Relaxed surfaces of NiGeNb4 (I422)

Miller indices refer to the conventional cell with roughly a = 6.3 Å, c = 5.0 Å. A slab's termination, or an adsorbate's site, needn't be the most stable one. Unless it was free, the lattice is the bulk crystal's, which may come from another functional.

A (211) slab (5 Ge, 20 Nb and 5 Ni atoms), relaxed in r2SCAN with the first 10 atoms held:
30
Lattice="5.0716 0 0 1.2739 7.9157 0 0 0 25.7436" pbc="T T F"
Nb 5.002 7.269 10.817
Ni 2.54 3.652 11.045
Ge 1.274 5.477 12.263
Nb 3.883 1.86 12.49
Nb 2.544 7.758 12.799
Nb 3.81 5.022 12.945
Nb 1.197 3.005 13.254
Ni 5.08 7.303 13.481
Ge 2.54 1.213 14.699
Nb 1.351 5.512 14.926
Ge 2.446 6.141 7.31
Nb 5.24 2.491 7.815
Nb 2.482 0.475 8.024
Nb 4.956 5.701 8.195
Nb 2.443 3.684 8.437
Ni 6.328 7.898 8.515
Ge 3.783 1.833 9.867
Nb 2.601 6.096 10.047
Nb 5.078 4.106 10.339
Nb 1.262 1.339 10.486
Nb 5.078 0.752 15.344
Nb 3.832 3.546 15.286
Nb 3.781 6.631 15.729
Ni 1.265 3.048 15.91
Nb 2.591 1.238 17.343
Ge 5.192 4.849 17.316
Nb 1.423 7.214 17.532
Nb 2.657 4.367 17.648
Nb 4.946 2.209 17.933
Ni 3.849 6.714 18.253

A (211) slab (10 Ge, 40 Nb and 10 Ni atoms), relaxed in r2SCAN with the first 22 atoms held:
60
Lattice="5.0716 0 0 -2.5237 15.8315 0 0 0 26.9618" pbc="T T F"
Nb 3.883 1.86 11.272
Nb 0.085 9.776 11.272
Nb 2.544 7.758 11.581
Nb -1.254 15.674 11.581
Nb 3.81 5.022 11.726
Nb 0.012 12.938 11.726
Nb 1.197 3.005 12.035
Nb 2.471 10.92 12.035
Ni 0.008 7.303 12.263
Ni 1.282 15.219 12.263
Ge 2.54 1.213 13.481
Ge -1.258 9.129 13.481
Nb 1.351 5.512 13.708
Nb 2.625 13.428 13.708
Nb 3.81 3.494 14.017
Nb 0.012 11.41 14.017
Nb 0.004 0.758 14.163
Nb 1.278 8.674 14.163
Nb 3.737 6.656 14.472
Nb -0.061 14.572 14.472
Ni 1.274 3.039 14.699
Ni 2.548 10.955 14.699
Ni 2.496 15.784 7.704
Ge 3.691 1.938 8.516
Ge -0.094 9.796 8.537
Nb 2.706 6.203 9.042
Nb -1.151 14.116 9.006
Nb 1.238 12.031 9.241
Nb -0.046 4.143 9.258
Nb 1.163 1.425 9.364
Nb 2.424 9.372 9.423
Ni 2.519 3.674 9.741
Nb -0.081 7.343 9.672
Ni -1.254 11.583 9.732
Nb 1.205 15.236 9.689
Ge 1.263 5.486 11.088
Ge 2.539 13.386 11.089
Ge 0.024 4.868 15.91
Ge 1.292 12.785 15.905
Nb 2.596 1.224 16.188
Nb -1.191 9.145 16.173
Nb 1.314 7.206 16.496
Nb 2.554 15.105 16.504
Nb 2.556 4.41 16.569
Nb -1.248 12.301 16.563
Nb -0.021 2.387 17.025
Nb 1.25 10.281 16.953
Ni 3.826 6.694 17.117
Ni -0.031 14.591 17.125
Nb 0.125 4.912 18.547
Nb 1.351 12.777 18.543
Ge 1.303 0.603 18.576
Nb 2.731 2.898 18.638
Ge 2.647 8.507 18.559
Nb -1.107 10.848 18.751
Nb 1.328 15.793 18.847
Nb 0.115 7.99 18.874
Nb 2.406 5.871 19.111
Nb -1.387 13.8 19.165
Ni 1.31 10.359 19.484

A (101) slab (4 Ge, 16 Nb and 4 Ni atoms), relaxed in r2SCAN with the first 10 atoms held:
24
Lattice="5.0716 0 0 1.2659 4.9111 0 0 0 29.2572" pbc="T T F"
Ni 0 0 11.683
Nb 2.536 0.733 12.05
Nb 2.536 3.197 13.28
Ge 5.072 3.93 13.647
Nb 5.149 1.292 14.013
Nb 2.463 0.677 15.244
Ni 3.806 2.949 15.61
Nb 1.27 3.683 15.977
Nb 5.076 1.235 17.207
Ge 2.54 1.968 17.574
Nb 2.588 4.515 7.581
Ni 2.388 2.021 7.766
Nb 4.916 2.677 8.253
Nb 3.801 0.218 9.278
Ge 1.255 0.984 9.772
Nb 2.573 3.266 10.077
Nb 4.977 2.659 11.306
Nb 3.899 4.237 17.921
Nb 1.228 3.644 19.217
Ni 1.274 0.946 19.507
Nb 3.819 1.7 19.943
Nb 3.856 4.154 20.968
Nb 1.427 2.349 21.552
Ge 0.062 0.081 21.681

A (110) slab (4 Ge, 16 Nb and 4 Ni atoms), relaxed in r2SCAN with the first 12 atoms held:
24
Lattice="5.0676 0 0 2.5338 4.3933 0 0 0 30.9763" pbc="T T F"
Nb 1.267 0.82 11.783
Nb 6.334 3.573 11.783
Nb 3.801 2.197 13.16
Ge 0 0 13.98
Ni 2.534 0 13.98
Nb 1.267 2.197 14.8
Nb 3.801 0.82 16.177
Nb 3.801 3.573 16.177
Nb 1.267 2.197 17.553
Ni 0 0 18.373
Ge 2.534 0 18.373
Nb 3.801 2.197 19.193
Nb 3.848 0.997 7.536
Nb 3.753 3.396 7.536
Nb 1.267 2.197 8.613
Ni 0 0 9.589
Ge 2.534 0 9.592
Nb 3.801 2.197 10.427
Nb 1.255 0.804 20.592
Nb 6.346 3.589 20.592
Nb 3.801 2.197 21.867
Ni 2.534 0 22.761
Ge 0 0 22.918
Nb 1.267 2.197 23.257

A (112) slab (5 Ge, 20 Nb and 5 Ni atoms), relaxed in r2SCAN:
30
Lattice="5.0716 0 0 0 8.7866 0 0 0 24.9353" pbc="T T F"
Nb 2.489 2.298 7.761
Ge 1.117 8.745 7.871
Ni 1.247 4.395 8.136
Nb 3.755 5.201 8.199
Nb 3.668 7.902 8.282
Nb 5.015 2.194 8.836
Nb 1.305 6.599 9.466
Nb 2.536 0.75 10.164
Nb 2.519 3.615 10.295
Ge 5.055 4.415 10.331
Ni 0.034 8.753 10.273
Nb 3.683 6.602 10.968
Nb 0.099 2.195 11.761
Ge 3.806 0.04 12.468
Ni 3.806 4.393 12.468
Nb 1.27 5.246 12.468
Nb 1.27 7.976 12.468
Nb 2.441 2.195 13.174
Nb 3.929 6.602 13.967
Nb 0.02 3.615 14.64
Ge 2.556 4.415 14.605
Ni 2.506 8.753 14.662
Nb 0.004 0.75 14.771
Nb 1.235 6.599 15.469
Nb 2.597 2.194 16.099
Nb 3.857 5.201 16.736
Nb 3.944 7.902 16.653
Ni 1.292 4.395 16.799
Ge 1.422 8.745 17.064
Nb 0.051 2.298 17.174

A (332) slab (9 Ge, 36 Nb and 9 Ni atoms), relaxed in r2SCAN:
54
Lattice="8.7796 0 0 0 8.7866 0 0 0 25.0748" pbc="T T F"
Ge 0.008 4.35 7.375
Nb 4.269 5.391 7.63
Nb 7.278 6.526 7.644
Nb 4.214 7.797 7.595
Ni 0.033 8.724 7.593
Nb 1.475 6.565 7.736
Ge 6.497 0.104 8.545
Ni 6.59 4.335 8.625
Nb 2.235 0.695 8.735
Nb 4.915 2.234 8.693
Nb 2.153 3.619 8.818
Nb 8.083 2.235 8.885
Ge 4.41 4.43 10.038
Nb 0.021 5.196 9.986
Nb 2.844 6.582 10.018
Nb 8.739 8.01 9.971
Ni 4.384 8.76 10.013
Nb 5.93 6.644 10.054
Nb 6.564 0.812 11.209
Nb 0.687 2.216 11.179
Nb 6.598 3.57 11.225
Ge 2.166 0.026 11.31
Nb 3.728 2.202 11.317
Ni 2.197 4.379 11.3
Nb 7.291 6.609 12.435
Ni 0 0.022 12.537
Ge 0 4.401 12.537
Nb 4.39 5.221 12.537
Nb 4.39 7.969 12.537
Nb 1.489 6.609 12.64
Ge 6.614 0.026 13.765
Nb 5.051 2.202 13.758
Nb 2.181 3.57 13.85
Ni 6.582 4.379 13.774
Nb 2.215 0.812 13.866
Nb 8.093 2.216 13.896
Ge 4.369 4.43 15.037
Nb 2.85 6.644 15.021
Nb 8.759 5.196 15.088
Nb 5.935 6.582 15.057
Nb 0.041 8.01 15.104
Ni 4.396 8.76 15.062
Nb 0.697 2.235 16.19
Nb 6.545 0.695 16.34
Nb 6.626 3.619 16.257
Nb 3.864 2.234 16.382
Ni 2.19 4.335 16.449
Ge 2.282 0.104 16.53
Nb 7.304 6.565 17.339
Nb 4.51 5.391 17.445
Nb 1.502 6.526 17.43
Nb 4.566 7.797 17.479
Ni 8.746 8.724 17.481
Ge 8.772 4.35 17.7

A (100) slab (5 Ge, 20 Nb and 5 Ni atoms), relaxed in r2SCAN:
30
Lattice="5.0676 0 0 0 6.213 0 0 0 29.1532" pbc="T T F"
Nb 3.791 2.247 7.699
Nb 1.276 3.966 7.699
Ge 2.534 0 8.117
Ni 0 0 8.3
Nb 1.277 2.064 9.364
Nb 3.791 4.149 9.364
Nb 3.768 0.948 10.449
Nb 1.3 5.265 10.449
Ge 0 3.107 11.478
Ni 2.534 3.107 11.49
Nb 1.261 0.961 12.451
Nb 3.806 5.252 12.451
Nb 3.797 2.123 13.606
Nb 1.27 4.09 13.606
Ni 0 0 14.577
Ge 2.534 0 14.577
Nb 1.27 2.123 15.548
Nb 3.797 4.09 15.548
Nb 3.806 0.961 16.702
Nb 1.261 5.252 16.702
Ge 0 3.107 17.675
Ni 2.534 3.107 17.663
Nb 1.3 0.948 18.704
Nb 3.768 5.265 18.704
Nb 3.791 2.064 19.789
Nb 1.277 4.149 19.789
Ni 0 0 20.853
Ge 2.534 0 21.036
Nb 1.276 2.247 21.454
Nb 3.791 3.966 21.454

A (001) slab (5 Ge, 20 Nb and 5 Ni atoms), relaxed in r2SCAN with the first 12 atoms held:
30
Lattice="6.213 0 0 0 6.213 0 0 0 26.182" pbc="T T F"
Ge 0 0 11.191
Ni 3.107 3.107 11.191
Nb 4.08 0.974 12.458
Nb 0.974 2.133 12.458
Nb 5.239 4.08 12.458
Nb 2.133 5.239 12.458
Ni 0 0 13.724
Ge 3.107 3.107 13.724
Nb 2.133 0.974 14.991
Nb 5.239 2.133 14.991
Nb 0.974 4.08 14.991
Nb 4.08 5.239 14.991
Nb 4.078 0.858 7.56
Nb 0.858 2.135 7.56
Nb 5.355 4.078 7.56
Nb 2.135 5.355 7.56
Ge 3.107 3.107 8.54
Ni 0 0 8.601
Nb 2.117 1.03 9.933
Nb 5.183 2.117 9.933
Nb 1.03 4.096 9.933
Nb 4.096 5.183 9.933
Ge 0 0 16.152
Ni 3.107 3.107 16.234
Nb 4.112 0.959 17.46
Nb 0.959 2.101 17.46
Nb 5.254 4.112 17.46
Nb 2.101 5.254 17.46
Ni 0 0 18.714
Ge 3.107 3.107 18.658

A (312) slab (7 Ge, 28 Nb and 7 Ni atoms), relaxed in r2SCAN with the first 16 atoms held:
42
Lattice="5.0716 0 0 0.008 12.4211 0 0 0 25.6485" pbc="T T F"
Nb 3.737 11.353 10.982
Nb 1.27 0.971 11.075
Nb 0.004 3.683 11.468
Nb 2.617 5.722 11.561
Ni 2.54 3.103 12.048
Ge 0.008 9.313 12.048
Nb 5.002 6.694 12.535
Nb 2.544 8.733 12.627
Nb 1.278 11.445 13.021
Nb 3.883 1.063 13.114
Ge 1.274 4.654 13.601
Ni 3.814 10.865 13.601
Nb 1.197 2.035 14.087
Nb 3.81 4.074 14.18
Nb 2.544 6.786 14.574
Nb 0.085 8.825 14.667
Ge 1.095 10.969 7.31
Nb 1.108 8.397 8.202
Nb 3.626 10.45 8.172
Nb 2.487 0.541 8.466
Nb 0.142 2.676 8.663
Ge 2.566 6.189 8.772
Ni 5.07 0.059 8.883
Nb 2.458 3.601 9.508
Nb 0.051 5.574 9.562
Nb 3.822 8.327 9.86
Nb 1.314 10.405 10
Ge 3.8 1.538 10.534
Ni 1.3 7.737 10.55
Ni 5.061 6.202 15.138
Ge 2.579 12.395 15.097
Nb 2.539 9.764 15.639
Nb 0.033 11.827 15.764
Nb 3.845 2.162 16.116
Nb 1.307 4.114 16.21
Ni 1.309 1.539 16.669
Ge 3.881 7.657 16.841
Nb 3.68 4.977 16.969
Nb 1.358 7.174 17.073
Nb 0.151 9.86 17.46
Nb 2.526 11.861 17.594
Ni 2.617 9.415 18.116

A (111) slab (14 Ge, 56 Nb and 14 Ni atoms), relaxed in r2SCAN:
84
Lattice="8.7866 0 0 0 13.4136 0 0 0 26.3982" pbc="T T F"
Nb 0.948 3.459 7.633
Nb 3.428 3.537 7.571
Ge 4.335 1.023 7.999
Ge 8.755 7.665 8.128
Nb 2.162 6.123 8.189
Ni 0.033 1.01 8.316
Ni 4.313 7.574 8.303
Nb 6.693 13.19 8.314
Nb 6.572 2.46 8.558
Nb 2.124 9.125 8.634
Nb 5.042 5.204 8.997
Nb 8.021 5.283 9.123
Nb 0.864 12.031 9.157
Nb 3.523 12.099 9.156
Nb 2.2 1.364 9.575
Ge 4.499 9.669 9.646
Nb 6.629 8.038 9.709
Ni 8.727 9.57 9.768
Ni 4.344 2.845 9.889
Ge 0 2.879 9.979
Nb 2.171 4.382 10.197
Nb 6.635 11.164 10.151
Nb 5.159 0.488 10.641
Nb 0.803 7.155 10.697
Nb 3.593 7.252 10.66
Nb 8.025 0.457 10.766
Nb 6.553 3.285 11.322
Nb 2.264 9.979 11.264
Ge 4.41 4.843 11.542
Ni 8.779 4.791 11.576
Ge 0.061 11.465 11.614
Ni 4.372 11.502 11.555
Nb 6.625 6.307 11.735
Nb 2.208 13.014 11.766
Nb 3.581 2.398 12.349
Nb 5.204 9.144 12.272
Nb 7.961 9.089 12.333
Nb 0.854 2.39 12.411
Nb 2.222 5.231 13.025
Nb 6.604 11.893 12.98
Ge 0.027 6.709 13.217
Ni 4.409 6.736 13.174
Ni 0.015 13.385 13.224
Ge 4.421 13.411 13.181
Nb 6.616 1.475 13.374
Nb 2.211 8.227 13.418
Nb 5.247 4.316 13.988
Nb 7.974 4.309 14.049
Nb 0.811 10.976 14.126
Nb 3.568 11.032 14.065
Nb 6.601 7.107 14.632
Nb 2.232 0.399 14.663
Ni 4.386 1.916 14.822
Ni 8.765 8.619 14.843
Ge 4.454 8.656 14.784
Ge 0.017 1.864 14.856
Nb 2.159 3.422 15.076
Nb 6.657 10.141 15.134
Nb 3.632 6.25 15.632
Nb 7.987 12.868 15.738
Nb 5.196 12.966 15.702
Nb 0.766 6.219 15.757
Nb 6.564 2.324 16.201
Nb 2.242 8.956 16.247
Ge 4.393 3.828 16.419
Ni 8.737 3.862 16.509
Ni 4.334 10.55 16.63
Nb 2.236 12.083 16.689
Nb 6.594 5.343 16.824
Ge 0.106 10.452 16.752
Nb 7.917 8.022 17.242
Nb 5.257 8.089 17.241
Nb 3.628 1.424 17.275
Nb 0.649 1.503 17.401
Nb 2.179 4.246 17.84
Nb 6.517 10.995 17.764
Ni 4.426 5.697 18.082
Nb 2.3 6.931 18.084
Ni 8.706 12.547 18.096
Nb 6.555 0.584 18.209
Ge 4.362 12.455 18.27
Ge 8.728 5.684 18.4
Nb 5.341 3.248 18.765
Nb 7.821 3.17 18.827

A (310) slab (6 Ge, 24 Nb and 6 Ni atoms), relaxed in r2SCAN:
36
Lattice="5.0676 0 0 2.5338 9.8237 0 0 0 25.3369" pbc="T T F"
Ge 4.984 3.885 7.502
Nb 6.302 9.492 7.565
Ni 2.465 3.911 7.691
Nb 6.281 6.325 7.688
Nb 1.28 1.606 8.153
Nb 3.823 8.174 8.219
Nb 3.839 5.648 9.251
Nb 3.832 2.351 9.453
Ni 0.02 0.02 9.757
Ge 2.558 0.035 9.841
Nb 1.233 4.186 9.965
Nb 6.347 7.507 9.97
Nb 1.26 1.767 11.362
Nb 3.814 8.201 11.455
Ge 2.56 5.847 11.61
Ni 5.083 5.875 11.641
Nb 3.824 3.545 11.947
Nb 3.837 0.286 12.117
Nb 6.371 7.573 13.22
Nb 1.29 4.314 13.39
Ni 2.549 1.984 13.696
Ge 5.093 2.012 13.727
Nb 3.814 9.481 13.882
Nb 3.794 6.092 13.975
Nb 3.813 0.352 15.367
Nb 3.767 3.673 15.371
Ge 5.092 7.824 15.496
Ni 2.554 7.839 15.58
Nb 6.365 5.508 15.884
Nb 1.305 2.211 16.085
Nb 3.823 9.508 17.118
Nb 3.814 6.253 17.184
Nb 3.747 1.534 17.649
Ni 4.999 3.948 17.646
Ge 2.45 3.974 17.834
Nb 6.302 8.191 17.772

A (321) slab (7 Ge, 28 Nb and 7 Ni atoms), relaxed in r2SCAN with the first 15 atoms held:
42
Lattice="5.0716 0 0 -1.2578 11.8212 0 0 0 26.0479" pbc="T T F"
Nb 3.737 11.238 11.164
Ge 2.54 5.708 11.316
Nb 3.81 8.05 11.371
Nb 0.004 5.403 12.077
Ni 1.274 7.746 12.132
Nb 0.077 2.215 12.284
Nb 2.463 3.493 12.796
Ge 0.008 9.783 12.948
Nb 2.536 0.305 13.002
Nb 2.544 9.479 13.709
Ni 0 0 13.764
Nb 2.617 6.291 13.916
Nb -0.069 7.568 14.427
Ge 3.806 2.038 14.579
Nb 0.004 4.38 14.634
Nb 1.573 1.841 7.616
Nb 3.579 3.002 8.001
Ge 1.208 9.411 7.968
Nb 2.52 11.746 8.249
Ni 0.017 11.388 8.813
Nb 3.72 9.141 8.925
Nb 3.973 5.9 9.144
Nb 1.292 4.06 9.583
Nb 1.209 7.236 9.563
Ge 0.025 1.68 9.727
Nb 2.559 1.326 10.488
Ni 3.812 3.686 10.494
Nb 1.344 9.938 10.65
Nb 1.273 1.703 15.291
Ni 2.495 4.065 15.37
Nb 0.082 10.349 15.562
Nb 2.523 11.642 16.064
Nb 2.585 8.498 16.205
Ge 1.296 6.161 16.372
Nb 3.846 5.662 16.801
Ni 0.001 8.165 17.028
Nb 3.834 2.583 17.15
Nb 1.081 3.691 17.508
Nb 1.304 0.712 17.777
Ge 3.871 10.081 17.999
Nb 1.341 10.088 18.248
Ni 3.857 0.419 18.538

A (301) slab (12 Ge, 48 Nb and 12 Ni atoms), relaxed in r2SCAN:
72
Lattice="6.213 0 0 0 16.4232 0 0 0 26.2826" pbc="T T F"
Ge 0.045 14.279 7.328
Nb 1.235 4.358 8.049
Nb 4.291 12.638 7.983
Nb 5.341 10.098 8.134
Nb 2.215 1.845 8.167
Ni 0.157 0.04 8.325
Ni 3.256 8.254 8.422
Nb 5.1 6.589 8.836
Nb 2.176 14.89 8.805
Nb 0.897 12.231 8.943
Nb 3.991 4.028 8.988
Ge 6.079 2.359 9.157
Ge 2.983 10.599 9.158
Nb 0.87 9.037 9.727
Nb 4.019 0.846 9.814
Nb 2.192 6.182 9.767
Nb 5.25 14.445 9.875
Ni 0.001 4.689 10.283
Ni 3.102 12.908 10.278
Nb 0.961 0.383 10.749
Nb 2.058 3.152 10.729
Nb 4.08 8.563 10.739
Nb 5.167 11.377 10.691
Ge 0.027 7.001 11.199
Ge 3.085 15.249 11.246
Nb 0.967 13.709 11.637
Nb 5.221 2.712 11.735
Nb 4.072 5.521 11.674
Nb 2.108 10.903 11.697
Ni 3.06 1.171 12.212
Ni 6.174 9.366 12.157
Nb 2.115 7.851 12.628
Nb 5.208 16.077 12.602
Nb 4.047 13.271 12.733
Nb 0.942 5.059 12.774
Ge 6.21 11.719 13.125
Ge 3.103 3.524 13.158
Nb 0.941 1.972 13.55
Nb 4.048 10.184 13.508
Nb 5.221 7.392 13.655
Nb 2.101 15.59 13.68
Ni 3.068 5.877 14.126
Ni 6.166 14.072 14.071
Nb 2.115 12.531 14.548
Nb 4.074 1.534 14.645
Nb 5.214 4.34 14.585
Nb 0.965 9.722 14.608
Ge 6.191 16.417 15.037
Ge 3.133 8.242 15.083
Nb 0.973 6.68 15.544
Nb 4.067 14.86 15.533
Nb 2.061 3.866 15.591
Nb 5.164 12.091 15.553
Ni 6.208 2.335 16.004
Ni 3.108 10.554 16
Nb 2.144 0.798 16.408
Nb 5.299 9.061 16.515
Nb 0.912 14.397 16.469
Nb 3.977 6.206 16.555
Ge 6.089 4.644 17.125
Ge 2.973 12.884 17.126
Nb 4.004 3.012 17.339
Nb 0.885 11.215 17.295
Nb 1.994 8.654 17.446
Nb 5.282 0.353 17.478
Ni 0.149 6.989 17.861
Ni 3.264 15.203 17.958
Nb 2.234 5.145 18.148
Nb 5.321 13.399 18.116
Nb 4.341 10.885 18.234
Nb 1.184 2.605 18.3
Ge 3.152 0.964 18.954

A (103) slab (14 Ge, 56 Nb and 14 Ni atoms), relaxed in r2SCAN:
84
Lattice="6.213 0 0 0 19.3157 0 0 0 26.1901" pbc="T T F"
Ge 6.164 18.65 7.489
Nb 5.491 3.698 7.877
Nb 2.413 13.129 7.884
Nb 0.884 1.702 8.203
Nb 3.966 11.283 8.228
Ni 0.011 6.147 8.318
Ni 3.044 15.631 8.312
Nb 4.035 0.629 8.492
Nb 0.941 10.309 8.566
Ge 3.068 3.104 8.736
Ge 6.151 12.755 8.757
Nb 2.118 18.035 8.937
Nb 5.236 8.466 9.032
Nb 5.178 16.908 9.214
Nb 2.126 7.355 9.309
Nb 4.138 5.379 9.682
Nb 0.997 15.026 9.747
Ni 3.077 9.63 9.814
Ni 6.172 19.307 9.849
Nb 1.041 4.322 9.911
Nb 4.113 13.942 9.954
Nb 5.147 2.398 10.452
Nb 2.021 12.049 10.524
Nb 2.15 1.315 10.687
Ge 0.015 6.659 10.739
Nb 5.263 11.007 10.747
Ge 3.108 16.323 10.747
Nb 4.09 18.698 11.323
Ni 3.116 3.664 11.441
Nb 0.992 9.037 11.362
Ni 6.201 13.306 11.493
Nb 4.111 7.962 11.627
Nb 0.96 17.606 11.598
Nb 2.174 6.043 12.116
Nb 5.254 15.681 12.143
Ge 0.014 0.699 12.232
Ge 3.126 10.351 12.263
Nb 5.231 4.918 12.437
Nb 2.104 14.581 12.443
Nb 0.976 3.087 12.887
Nb 4.069 12.741 12.947
Ni 0.03 7.325 13.095
Ni 3.099 16.983 13.095
Nb 4.069 1.908 13.243
Nb 0.976 11.563 13.303
Nb 2.104 0.069 13.747
Nb 5.231 9.732 13.753
Ge 3.126 4.298 13.927
Ge 0.014 13.95 13.958
Nb 5.254 18.285 14.047
Nb 2.174 8.607 14.074
Nb 4.111 6.688 14.564
Nb 0.96 16.359 14.592
Ni 6.201 1.344 14.697
Ni 3.116 10.986 14.75
Nb 0.992 5.613 14.828
Nb 4.09 15.267 14.868
Nb 5.263 3.643 15.443
Ge 3.108 17.643 15.443
Ge 0.015 7.991 15.451
Nb 2.15 13.335 15.503
Nb 2.021 2.601 15.666
Nb 5.147 12.252 15.738
Nb 4.113 0.708 16.236
Nb 1.041 10.327 16.279
Ni 6.172 14.658 16.341
Ni 3.077 5.02 16.376
Nb 0.997 18.939 16.443
Nb 4.138 9.271 16.508
Nb 2.126 7.295 16.881
Nb 5.178 17.057 16.976
Nb 5.236 6.184 17.158
Nb 2.118 15.931 17.253
Ge 6.151 1.894 17.434
Ge 3.068 11.546 17.454
Nb 0.941 4.341 17.624
Nb 4.035 14.021 17.698
Ni 0.011 8.503 17.872
Ni 3.044 18.334 17.878
Nb 3.966 3.366 17.962
Nb 0.884 12.947 17.988
Nb 2.413 1.52 18.306
Nb 5.491 10.951 18.313
Ge 6.164 15.316 18.701
